Relaxed structures from a DFT study of Ti on Si's site at the Si core of the Frank partial of vacancy type in SiC (P63mc)

They can include metastable forms and reference structures, such as a clean host or a free molecule. Learned potentials proposed many of the starting structures, and made any amorphous part.

The defect in the dipole's cell (C360Si359Ti), relaxed in r2SCAN:
720
Lattice="15.9459 -19.0004 0.0069 16.0182 19.0004 0.1043 0 0 12.3107" pbc="T T T"
Si 19.472 -8.436 0.049
C 21.25 -9.002 0.052
C 14.196 -6.484 0.05
C 19.479 -6.549 0.072
Si 15.982 -5.928 0.069
Si 21.233 -5.87 0.076
C 16.032 -4.058 0.106
C 21.25 -4.003 0.096
C 10.71 -3.705 0.067
Si 17.796 -3.438 0.111
Si 12.55 -3.335 0.104
C 8.99 2.861 0.12
Si 21.251 3.992 0.147
C 10.689 5.598 0.117
Si 7.116 5.74 0.067
C 16.013 5.926 0.124
C 21.277 5.854 0.106
Si 12.459 6.367 0.12
Si 17.772 6.569 0.116
C 7.125 7.647 0.065
C 12.468 8.245 0.098
C 17.77 8.461 0.091
Si 10.659 8.67 0.088
Si 15.993 9.073 0.092
C 10.66 10.55 0.066
C 17.877 -1.565 0.152
C 12.695 -1.51 0.188
Si 10.983 -0.871 0.237
Si 16.137 -0.936 0.162
Si 21.365 -0.915 0.152
C 16.13 0.929 0.195
Si 14.394 1.548 0.209
Si 19.544 1.55 0.225
C 14.297 3.407 0.164
C 19.496 3.421 0.157
Si 10.736 3.74 0.155
Si 16.035 4.053 0.154
C 11.046 0.916 0.296
C 21.281 0.915 0.307
Si 9.225 1.021 0.399
Si 6.354 0.232 1.222
C 4.491 -0.356 1.343
C 25.259 0.467 1.342
C 7.999 -3.314 1.405
C 2.628 -2.901 1.443
Si 4.457 -2.304 1.417
Si 0.786 0.327 1.421
C 16.782 -16.749 1.466
C 18.617 -14.199 1.519
C 13.233 -14.023 1.499
Si 15.033 -13.479 1.511
Si 20.405 -13.52 1.548
C 15.042 -11.562 1.542
C 9.729 -11.089 1.517
Si 13.286 -10.815 1.536
C 7.944 -8.381 1.5
Si 11.514 -8.141 1.538
C 6.164 -5.671 1.475
Si 7.969 -5.22 1.461
Si 24.24 -1.107 1.536
C 30.887 -0.302 1.53
Si 27.187 0.591 1.47
C 6.348 2.284 1.479
Si 2.663 2.879 1.468
C 20.4 -11.591 1.575
Si 18.607 -10.996 1.562
C 18.597 -9.096 1.582
C 13.265 -8.924 1.554
C 23.92 -8.76 1.604
Si 16.829 -8.455 1.577
Si 22.115 -8.313 1.597
C 16.844 -6.566 1.605
C 22.112 -6.445 1.612
C 11.52 -6.26 1.556
Si 18.609 -5.938 1.615
Si 13.34 -5.829 1.592
Si 23.858 -5.723 1.603
C 18.646 -4.065 1.644
C 13.399 -3.981 1.639
C 23.826 -3.902 1.605
Si 20.396 -3.407 1.644
Si 9.818 -3.009 1.61
Si 25.483 -3.006 1.598
C 29.149 -2.984 1.612
C 27.36 2.56 1.569
Si 29.188 3.045 1.573
Si 8.039 3.303 1.633
Si 23.878 3.807 1.577
C 8.028 5.213 1.619
C 23.932 5.653 1.588
Si 25.752 6.015 1.601
Si 9.777 6.089 1.648
Si 20.416 6.51 1.643
C 9.795 7.972 1.63
Si 7.979 8.364 1.608
C 15.125 8.416 1.635
C 20.418 8.393 1.621
Si 23.993 8.73 1.608
Si 13.33 8.931 1.632
Si 18.655 9.077 1.625
C 13.32 10.829 1.61
C 18.641 10.976 1.606
Si 11.51 11.281 1.605
Si 22.201 11.419 1.601
Si 16.857 11.63 1.604
C 11.494 13.19 1.592
C 16.84 13.553 1.583
Si 13.218 14.062 1.584
Si 18.638 14.174 1.576
Si 14.981 16.752 1.553
Si 15.184 -3.417 1.651
C 15.281 -1.554 1.699
C 20.495 -1.545 1.684
Si 13.554 -0.916 1.725
Si 18.736 -0.938 1.695
Si 16.963 1.56 1.733
C 11.682 3.317 1.706
C 16.899 3.437 1.697
C 22.094 3.362 1.69
Si 13.413 3.985 1.698
Si 18.644 4.055 1.692
C 13.373 5.836 1.664
C 18.643 5.931 1.659
Si 15.127 6.531 1.659
C 9.952 -1.179 1.805
C 13.572 0.925 1.758
C 18.701 0.927 1.753
Si 11.832 1.504 1.809
Si 22.17 1.516 1.885
C 8.766 -0.069 2.046
C 7.282 -0.558 2.61
Si 24.479 1.28 2.831
Si 7.18 -2.507 2.899
Si 3.564 0.306 2.915
C 14.038 -16.685 3.001
Si 15.872 -16.094 3.011
C 15.912 -14.168 3.045
Si 12.381 -13.287 3.044
Si 8.846 -7.843 3.039
C 8.832 -5.945 3.018
Si 5.312 -4.945 3.006
C 5.345 -3.001 2.966
C 1.716 -0.323 2.951
C 28.056 -0.259 3.028
C 3.585 2.238 2.998
Si 5.403 2.907 3.026
Si 17.712 -13.554 3.061
C 17.716 -11.636 3.093
C 12.383 -11.375 3.07
Si 15.942 -10.966 3.087
Si 21.263 -10.889 3.123
Si 10.636 -10.561 3.06
C 15.935 -9.071 3.109
C 21.25 -9.001 3.131
C 10.6 -8.67 3.07
Si 14.178 -8.362 3.101
Si 19.472 -8.436 3.127
Si 24.796 -8.051 3.142
C 14.196 -6.485 3.128
C 24.797 -6.179 3.14
Si 15.982 -5.928 3.147
Si 10.661 -5.568 3.095
Si 26.521 -5.285 3.136
C 10.71 -3.705 3.145
C 26.49 -3.354 3.131
Si 22.984 -3.32 3.141
Si 28.153 -2.342 3.104
C 23.161 -1.424 3.109
Si 29.957 0.36 3.067
C 24.698 3.099 3.094
Si 26.541 3.345 3.114
C 5.381 4.869 3.08
C 26.599 5.263 3.137
Si 7.116 5.74 3.145
Si 23.074 6.335 3.139
C 7.124 7.647 3.144
C 23.076 8.21 3.145
C 10.661 10.551 3.146
C 21.303 10.85 3.143
C 15.976 10.975 3.148
Si 14.175 11.54 3.146
Si 19.537 11.588 3.141
C 14.149 13.476 3.128
C 19.528 13.508 3.119
Si 15.927 14.184 3.118
C 15.91 16.117 3.098
Si 17.73 16.752 3.084
C 19.479 -6.548 3.151
Si 21.233 -5.869 3.154
C 16.032 -4.058 3.184
C 21.248 -4.003 3.176
Si 17.796 -3.438 3.189
Si 12.55 -3.335 3.182
C 17.877 -1.565 3.229
Si 16.137 -0.936 3.24
Si 21.364 -0.915 3.229
C 8.99 2.861 3.198
C 14.297 3.407 3.242
C 19.495 3.421 3.235
Si 10.736 3.74 3.233
Si 21.25 3.992 3.225
Si 16.035 4.054 3.232
C 10.689 5.598 3.195
C 16.012 5.927 3.202
C 21.276 5.853 3.184
Si 12.458 6.368 3.198
Si 17.772 6.569 3.194
C 12.468 8.245 3.176
C 17.77 8.461 3.169
Si 10.658 8.671 3.166
Si 21.321 8.959 3.156
Si 15.993 9.073 3.169
C 12.695 -1.51 3.266
Si 10.983 -0.871 3.314
C 16.13 0.929 3.273
Si 14.394 1.548 3.287
Si 19.543 1.55 3.302
C 11.046 0.916 3.373
C 21.28 0.915 3.384
Si 9.225 1.022 3.477
Si 6.354 0.232 4.3
C 4.491 -0.356 4.421
C 25.258 0.462 4.421
C 16.78 -16.751 4.544
Si 7.97 -5.22 4.539
C 7.999 -3.314 4.483
C 2.629 -2.901 4.521
Si 4.457 -2.304 4.495
Si 0.786 0.325 4.499
Si 2.662 2.878 4.545
C 18.615 -14.2 4.597
C 13.231 -14.031 4.576
Si 15.03 -13.484 4.589
Si 20.404 -13.52 4.625
C 15.04 -11.566 4.62
C 9.729 -11.089 4.595
Si 18.606 -10.997 4.64
Si 13.285 -10.816 4.613
C 13.265 -8.925 4.632
C 7.944 -8.381 4.578
Si 11.514 -8.141 4.616
C 11.52 -6.26 4.634
C 6.164 -5.671 4.553
C 29.108 -2.936 4.648
Si 24.233 -1.106 4.616
C 30.889 -0.304 4.611
Si 27.184 0.537 4.551
C 6.348 2.284 4.556
C 27.363 2.529 4.637
Si 29.185 3.032 4.65
Si 14.971 16.755 4.63
C 20.399 -11.591 4.652
C 18.597 -9.097 4.659
C 23.922 -8.755 4.68
Si 16.829 -8.455 4.655
Si 22.117 -8.311 4.674
C 16.844 -6.567 4.682
C 22.116 -6.442 4.689
Si 18.609 -5.937 4.693
Si 13.34 -5.829 4.669
Si 23.864 -5.717 4.679
C 18.645 -4.065 4.722
C 13.399 -3.981 4.717
C 23.841 -3.896 4.677
Si 15.184 -3.417 4.728
Si 20.395 -3.406 4.722
Si 9.818 -3.009 4.687
Si 25.495 -2.985 4.671
Si 8.039 3.303 4.71
Si 23.877 3.805 4.654
C 8.028 5.213 4.697
C 23.932 5.652 4.665
C 13.373 5.836 4.742
C 18.642 5.931 4.736
Si 25.752 6.014 4.679
Si 9.776 6.09 4.725
Si 15.127 6.532 4.737
Si 20.415 6.51 4.721
C 9.795 7.973 4.707
Si 7.98 8.367 4.684
C 15.124 8.418 4.713
C 20.417 8.393 4.699
Si 23.993 8.73 4.685
Si 13.329 8.933 4.71
Si 18.655 9.077 4.703
C 13.318 10.832 4.688
C 18.641 10.976 4.684
Si 11.51 11.288 4.681
Si 22.201 11.419 4.679
Si 16.857 11.631 4.682
C 11.495 13.204 4.669
C 16.84 13.554 4.661
Si 13.216 14.079 4.659
Si 18.638 14.174 4.653
C 15.281 -1.554 4.777
C 20.495 -1.545 4.762
Si 13.554 -0.916 4.803
Si 18.736 -0.938 4.773
C 13.572 0.925 4.836
C 18.701 0.927 4.831
Si 16.963 1.561 4.811
C 11.682 3.317 4.784
C 16.899 3.437 4.775
C 22.094 3.362 4.768
Si 13.413 3.985 4.776
Si 18.644 4.055 4.769
C 9.952 -1.179 4.883
Si 11.832 1.504 4.887
Si 22.17 1.516 4.962
C 8.766 -0.069 5.124
C 7.282 -0.558 5.688
Si 24.48 1.279 5.908
C 5.346 -3.001 6.044
Si 7.181 -2.507 5.977
C 1.715 -0.324 6.029
Si 3.564 0.306 5.993
C 14.038 -16.688 6.079
Si 15.871 -16.096 6.089
C 15.911 -14.17 6.123
Si 17.711 -13.555 6.139
Si 12.38 -13.291 6.12
C 12.382 -11.377 6.147
Si 10.636 -10.56 6.137
C 10.6 -8.67 6.148
Si 8.846 -7.843 6.117
C 8.832 -5.944 6.096
Si 5.312 -4.945 6.084
C 28.056 -0.266 6.114
Si 29.958 0.358 6.147
C 3.584 2.237 6.076
Si 5.403 2.906 6.104
C 17.715 -11.636 6.171
Si 15.941 -10.967 6.164
Si 21.263 -10.889 6.2
C 15.935 -9.072 6.186
C 21.251 -9 6.208
Si 14.178 -8.362 6.178
Si 19.472 -8.436 6.204
Si 24.797 -8.048 6.219
C 14.196 -6.485 6.206
C 19.48 -6.548 6.228
C 24.798 -6.176 6.217
Si 15.982 -5.928 6.224
Si 21.235 -5.869 6.231
Si 10.661 -5.568 6.172
Si 26.52 -5.276 6.213
C 10.71 -3.705 6.223
Si 22.99 -3.32 6.215
C 26.492 -3.345 6.207
Si 28.154 -2.334 6.178
C 23.16 -1.423 6.188
C 24.698 3.098 6.171
Si 26.543 3.333 6.186
C 5.381 4.869 6.157
C 26.599 5.256 6.211
Si 7.116 5.741 6.222
Si 23.073 6.335 6.216
C 7.125 7.648 6.221
C 23.076 8.21 6.222
C 17.769 8.462 6.247
Si 10.658 8.673 6.243
Si 21.32 8.96 6.233
Si 15.991 9.075 6.247
C 10.661 10.555 6.222
C 21.303 10.85 6.221
C 15.974 10.979 6.225
Si 14.173 11.546 6.221
Si 19.537 11.588 6.219
C 14.146 13.49 6.202
C 19.528 13.508 6.196
Si 15.927 14.186 6.196
C 15.901 16.117 6.173
Si 17.727 16.751 6.16
C 16.031 -4.058 6.261
C 21.252 -4.002 6.251
Si 17.795 -3.438 6.267
Si 12.55 -3.335 6.26
C 17.877 -1.565 6.307
C 12.695 -1.51 6.343
Si 16.137 -0.936 6.318
Si 21.363 -0.914 6.308
C 8.99 2.86 6.276
C 14.297 3.407 6.319
C 19.495 3.421 6.313
Si 10.736 3.74 6.311
Si 21.25 3.992 6.302
Si 16.035 4.054 6.31
C 10.689 5.598 6.272
C 16.012 5.927 6.28
C 21.276 5.853 6.262
Si 12.458 6.368 6.276
Si 17.771 6.57 6.271
C 12.467 8.246 6.253
Si 10.983 -0.871 6.392
C 16.13 0.929 6.35
Si 14.394 1.548 6.365
Si 19.544 1.551 6.38
C 11.046 0.916 6.451
C 21.281 0.916 6.462
Si 9.225 1.021 6.555
Si 6.354 0.232 7.378
C 4.491 -0.356 7.498
C 25.258 0.463 7.499
C 16.78 -16.751 7.622
C 6.164 -5.671 7.631
Si 7.97 -5.22 7.616
C 7.999 -3.314 7.561
C 2.629 -2.9 7.596
Si 4.457 -2.304 7.571
Si 0.787 0.326 7.578
Si 27.184 0.539 7.631
C 6.348 2.284 7.634
Si 2.662 2.878 7.623
C 18.616 -14.2 7.674
C 13.231 -14.031 7.654
Si 15.03 -13.484 7.667
Si 20.404 -13.52 7.703
C 15.04 -11.566 7.697
C 20.399 -11.591 7.729
C 9.729 -11.088 7.671
Si 18.606 -10.997 7.717
Si 13.285 -10.816 7.69
C 18.597 -9.097 7.736
C 13.265 -8.925 7.709
Si 16.829 -8.455 7.732
C 7.944 -8.38 7.655
Si 11.514 -8.141 7.693
C 11.52 -6.26 7.712
Si 13.34 -5.829 7.747
Si 25.496 -2.984 7.748
C 29.107 -2.934 7.719
Si 24.233 -1.105 7.695
C 30.89 -0.304 7.69
C 27.363 2.531 7.714
Si 29.185 3.033 7.728
Si 23.877 3.806 7.731
C 23.932 5.653 7.742
C 11.495 13.205 7.745
C 16.84 13.555 7.738
Si 13.216 14.081 7.738
Si 18.638 14.174 7.73
Si 14.971 16.756 7.709
C 23.922 -8.754 7.756
Si 22.117 -8.311 7.752
C 16.844 -6.566 7.759
C 22.116 -6.442 7.766
Si 18.609 -5.937 7.77
Si 23.864 -5.717 7.757
C 18.646 -4.064 7.798
C 13.399 -3.981 7.794
C 23.842 -3.896 7.753
Si 15.184 -3.417 7.806
Si 20.395 -3.406 7.797
Si 9.818 -3.009 7.765
C 20.496 -1.545 7.841
Si 8.039 3.303 7.788
C 22.094 3.362 7.845
Si 18.644 4.055 7.847
C 8.028 5.213 7.774
C 13.373 5.836 7.819
C 18.642 5.931 7.814
Si 25.752 6.015 7.753
Si 9.776 6.09 7.803
Si 15.127 6.532 7.814
Si 20.415 6.51 7.798
C 9.795 7.973 7.784
Si 7.98 8.367 7.761
C 15.124 8.418 7.79
C 20.417 8.393 7.776
Si 23.993 8.73 7.762
Si 13.329 8.933 7.787
Si 18.655 9.077 7.781
C 13.318 10.832 7.763
C 18.641 10.976 7.761
Si 11.51 11.289 7.758
Si 22.201 11.42 7.757
Si 16.857 11.631 7.759
C 15.281 -1.554 7.855
Si 13.554 -0.916 7.881
Si 18.736 -0.938 7.851
C 13.572 0.925 7.913
C 18.701 0.927 7.909
Si 16.963 1.561 7.889
C 11.682 3.317 7.862
C 16.899 3.437 7.852
Si 13.413 3.985 7.853
C 9.952 -1.179 7.96
Si 11.832 1.504 7.965
Si 22.171 1.517 8.04
C 8.766 -0.069 8.202
C 7.282 -0.558 8.765
Si 24.481 1.282 8.986
C 5.345 -3.001 9.121
Si 7.18 -2.507 9.054
C 1.717 -0.323 9.107
Si 3.565 0.307 9.071
C 14.039 -16.684 9.158
Si 15.872 -16.094 9.167
C 15.912 -14.168 9.201
Si 17.712 -13.554 9.217
Si 12.381 -13.285 9.196
C 17.716 -11.635 9.248
C 12.383 -11.374 9.225
Si 15.942 -10.965 9.241
Si 10.636 -10.56 9.214
C 10.6 -8.67 9.225
Si 8.846 -7.843 9.194
C 8.832 -5.944 9.173
Si 5.312 -4.945 9.162
C 28.056 -0.254 9.197
Si 29.958 0.361 9.226
C 3.585 2.238 9.153
Si 5.403 2.907 9.181
C 24.698 3.101 9.247
C 5.382 4.869 9.234
C 15.91 16.118 9.247
Si 17.731 16.752 9.236
Si 21.263 -10.889 9.277
C 15.935 -9.071 9.263
C 21.25 -9.001 9.284
Si 14.178 -8.362 9.256
Si 19.472 -8.436 9.281
Si 24.796 -8.05 9.297
C 14.196 -6.485 9.283
C 19.479 -6.548 9.305
C 24.797 -6.179 9.295
Si 15.982 -5.928 9.302
Si 21.233 -5.869 9.307
Si 10.661 -5.568 9.25
Si 26.521 -5.283 9.291
C 16.032 -4.058 9.339
C 21.249 -4.002 9.327
C 10.71 -3.705 9.301
Si 17.796 -3.438 9.344
C 26.491 -3.352 9.284
Si 12.55 -3.335 9.337
Si 22.986 -3.32 9.288
Si 28.152 -2.334 9.252
C 23.163 -1.423 9.268
Si 26.541 3.35 9.257
C 26.598 5.266 9.284
C 10.689 5.598 9.35
Si 7.116 5.741 9.299
C 21.276 5.854 9.339
Si 23.074 6.335 9.293
Si 17.772 6.57 9.349
C 7.124 7.647 9.297
C 12.468 8.246 9.331
C 23.076 8.21 9.3
C 17.769 8.462 9.324
Si 10.658 8.671 9.32
Si 21.321 8.96 9.311
Si 15.992 9.073 9.325
C 10.661 10.552 9.298
C 21.303 10.85 9.298
C 15.975 10.976 9.302
Si 14.175 11.541 9.297
Si 19.537 11.588 9.296
C 14.147 13.479 9.276
C 19.528 13.508 9.274
Si 15.927 14.185 9.273
C 17.877 -1.565 9.385
C 12.695 -1.51 9.421
Si 16.137 -0.936 9.396
Si 21.365 -0.914 9.386
C 16.13 0.929 9.428
Si 14.394 1.548 9.442
C 8.99 2.861 9.353
C 14.297 3.407 9.397
C 19.496 3.421 9.39
Si 10.736 3.74 9.388
Si 21.25 3.993 9.38
Si 16.035 4.054 9.387
C 16.012 5.927 9.357
Si 12.458 6.368 9.353
Si 10.983 -0.871 9.47
C 11.046 0.916 9.529
C 21.282 0.916 9.54
Si 19.544 1.551 9.458
Si 9.225 1.022 9.632
Si 6.354 0.232 10.455
C 7.999 -3.314 10.638
Si 4.457 -2.304 10.649
C 4.491 -0.356 10.576
C 25.261 0.469 10.578
C 16.782 -16.748 10.7
C 13.234 -14.021 10.731
Si 15.033 -13.478 10.744
C 9.729 -11.088 10.749
C 7.944 -8.38 10.733
C 6.164 -5.671 10.708
Si 7.969 -5.22 10.694
C 2.628 -2.901 10.675
Si 0.787 0.327 10.655
Si 27.189 0.596 10.706
C 6.348 2.284 10.712
Si 2.663 2.879 10.7
C 18.617 -14.199 10.752
Si 20.405 -13.52 10.78
C 15.042 -11.562 10.775
C 20.4 -11.591 10.807
Si 18.607 -10.996 10.794
Si 13.286 -10.814 10.768
C 18.597 -9.096 10.814
C 13.265 -8.924 10.787
C 23.92 -8.76 10.832
Si 16.829 -8.455 10.81
Si 22.115 -8.313 10.829
Si 11.514 -8.141 10.771
C 16.844 -6.566 10.837
C 22.113 -6.444 10.843
C 11.52 -6.26 10.789
Si 18.609 -5.938 10.847
Si 13.34 -5.829 10.825
Si 23.859 -5.722 10.834
C 23.828 -3.901 10.826
Si 9.818 -3.009 10.843
Si 25.486 -3.004 10.823
C 29.148 -2.973 10.759
Si 24.241 -1.105 10.774
C 30.89 -0.3 10.769
C 27.361 2.566 10.779
Si 29.188 3.047 10.804
Si 23.878 3.807 10.809
C 23.932 5.654 10.82
Si 25.752 6.016 10.831
Si 7.979 8.364 10.838
Si 23.993 8.731 10.84
C 13.32 10.83 10.841
C 18.641 10.976 10.839
Si 11.51 11.281 10.834
Si 22.201 11.42 10.834
Si 16.857 11.63 10.837
C 11.494 13.192 10.822
C 16.84 13.553 10.815
Si 13.216 14.065 10.816
Si 18.638 14.174 10.808
Si 14.983 16.755 10.786
C 18.647 -4.065 10.876
C 13.399 -3.981 10.872
Si 15.184 -3.417 10.884
Si 20.396 -3.407 10.876
C 15.281 -1.554 10.932
C 20.496 -1.545 10.918
Si 18.736 -0.938 10.928
Si 8.039 3.303 10.865
C 11.682 3.317 10.939
C 16.899 3.437 10.93
C 22.094 3.362 10.923
Si 13.413 3.985 10.931
Si 18.644 4.055 10.925
C 8.028 5.213 10.851
C 13.373 5.836 10.897
C 18.643 5.931 10.892
Si 9.777 6.089 10.88
Si 15.127 6.531 10.892
Si 20.416 6.51 10.876
C 9.795 7.972 10.862
C 15.125 8.417 10.868
C 20.418 8.393 10.854
Si 13.33 8.932 10.865
Si 18.655 9.077 10.858
C 9.952 -1.179 11.038
Si 13.554 -0.916 10.958
C 13.572 0.925 10.991
C 18.701 0.927 10.986
Si 11.832 1.504 11.042
Si 16.963 1.56 10.966
Si 22.171 1.517 11.118
C 8.766 -0.069 11.279
C 7.282 -0.558 11.843
Si 7.18 -2.507 12.132
Si 3.564 0.306 12.148
Si 24.479 1.283 12.064
C 14.052 -16.659 12.234
Si 15.878 -16.082 12.244
Si 5.312 -4.945 12.239
C 5.345 -3.001 12.199
C 1.716 -0.323 12.184
C 3.585 2.238 12.231
C 15.917 -14.16 12.279
Si 17.714 -13.55 12.294
Si 12.382 -13.284 12.275
C 17.718 -11.633 12.326
C 12.383 -11.373 12.303
Si 15.943 -10.964 12.32
Si 10.636 -10.56 12.292
C 15.935 -9.07 12.342
C 10.6 -8.67 12.303
Si 14.178 -8.361 12.334
Si 8.846 -7.843 12.272
C 8.832 -5.944 12.251
Si 10.661 -5.568 12.328
Ti 28.101 -2.263 12.339
C 23.163 -1.424 12.343
C 28.065 -0.093 12.259
Si 29.957 0.397 12.3
Si 5.403 2.907 12.259
C 24.699 3.102 12.326
Si 26.542 3.349 12.341
C 5.382 4.869 12.312
C 15.908 16.114 12.328
Si 17.73 16.751 12.316
Si 21.263 -10.89 12.355
Si 24.791 -8.062 12.375
C 24.784 -6.198 12.373
Si 26.5 -5.322 12.37
C 26.421 -3.445 12.366
Si 22.988 -3.321 12.37
C 26.6 5.265 12.366
Si 23.074 6.335 12.371
C 23.076 8.21 12.378
Si 21.321 8.96 12.389
C 21.303 10.85 12.376
C 15.976 10.975 12.38
Si 14.176 11.54 12.376
Si 19.537 11.588 12.374
C 14.149 13.479 12.357
C 19.527 13.508 12.352
Si 15.928 14.183 12.351
